Relaxed crystal structures

Ba2HoSbO6 (Fm-3m), relaxed in r2SCAN:
{"group": "Fm-3m", "cell": {"a": 8.412}, "sites": [["Ba", "8c", 0.25, 0.25, 0.25], ["Ho", "4a", 0, 0, 0], ["Sb", "4b", 0.5, 0.5, 0.5], ["O", "24e", 0.2632, 0, 0]]}

Ra2SmBiO6 (Fm-3m), relaxed in r2SCAN:
{"group": "Fm-3m", "cell": {"a": 8.783}, "sites": [["Ra", "8c", 0.25, 0.25, 0.25], ["Sm", "4a", 0, 0, 0], ["Bi", "4b", 0.5, 0.5, 0.5], ["O", "24e", 0.2604, 0, 0]]}

Ra2DyBiO6 (Fm-3m), relaxed in r2SCAN:
{"group": "Fm-3m", "cell": {"a": 8.683}, "sites": [["Ra", "8c", 0.25, 0.25, 0.25], ["Dy", "4a", 0, 0, 0], ["Bi", "4b", 0.5, 0.5, 0.5], ["O", "24e", 0.2573, 0, 0]]}

Ra2LaSbO6 (Fm-3m), relaxed in r2SCAN:
{"group": "Fm-3m", "cell": {"a": 8.739}, "sites": [["Ra", "8c", 0.25, 0.25, 0.25], ["La", "4a", 0, 0, 0], ["Sb", "4b", 0.5, 0.5, 0.5], ["O", "24e", 0.2709, 0, 0]]}

Ca2LaSbO6 (Pc), relaxed in r2SCAN:
{"group": "Pn", "cell": {"a": 5.67, "b": 5.891, "c": 8.175, "beta": 90.01}, "sites": [["La", "2a", 0.513, 0.801, 0.75], ["Ca", "2a", 0.4825, 0.6965, 0.2555], ["Ca", "2a", -0.0011, 0.7476, 0.0032], ["Sb", "2a", -0.0012, 0.749, 0.5011], ["O", "2a", 0.8841, 0.7962, 0.2726], ["O", "2a", 0.1071, 0.6983, 0.7313], ["O", "2a", 0.2156, 0.4336, 0.0538], ["O", "2a", 0.7837, 0.0688, 0.9494], ["O", "2a", 0.324, 0.9693, 0.0677], ["O", "2a", 0.6767, 0.5289, 0.9357]]}

Ca2AcSbO6 (Pc), relaxed in r2SCAN:
{"group": "Pn", "cell": {"a": 5.75, "b": 5.917, "c": 8.237, "beta": 89.8}, "sites": [["Ac", "2a", 0.513, 0.7909, 0.75], ["Ca", "2a", 0.486, 0.6964, 0.2542], ["Ca", "2a", 0.0022, 0.7499, 0.002], ["Sb", "2a", 0.0024, 0.7488, 0.499], ["O", "2a", 0.8906, 0.7841, 0.2707], ["O", "2a", 0.0923, 0.7034, 0.7305], ["O", "2a", 0.2287, 0.4446, 0.0459], ["O", "2a", 0.7835, 0.0667, 0.9482], ["O", "2a", 0.3267, 0.9697, 0.0602], ["O", "2a", 0.6942, 0.5198, 0.9408]]}

Ba2DySbO6 (Fm-3m), relaxed in PBEsol:
{"group": "Fm-3m", "cell": {"a": 8.402}, "sites": [["Ba", "8c", 0.25, 0.25, 0.25], ["Dy", "4a", 0, 0, 0], ["Sb", "4b", 0.5, 0.5, 0.5], ["O", "24e", 0.2627, 0, 0]]}

Ca2HoSbO6 (Pc), relaxed in r2SCAN:
{"group": "Pn", "cell": {"a": 5.525, "b": 5.824, "c": 8.044, "beta": 90.6}, "sites": [["Ho", "2a", 0.517, 0.8134, 0.75], ["Ca", "2a", 0.4811, 0.6985, 0.2615], ["Ca", "2a", -0.0028, 0.7454, 0.0082], ["Sb", "2a", -0.004, 0.7452, 0.5098], ["O", "2a", 0.8785, 0.8199, 0.2814], ["O", "2a", 0.1383, 0.6851, 0.7366], ["O", "2a", 0.2006, 0.4244, 0.0713], ["O", "2a", 0.7857, 0.0717, 0.9596], ["O", "2a", 0.3133, 0.9808, 0.0922], ["O", "2a", 0.6485, 0.5487, 0.9333]]}
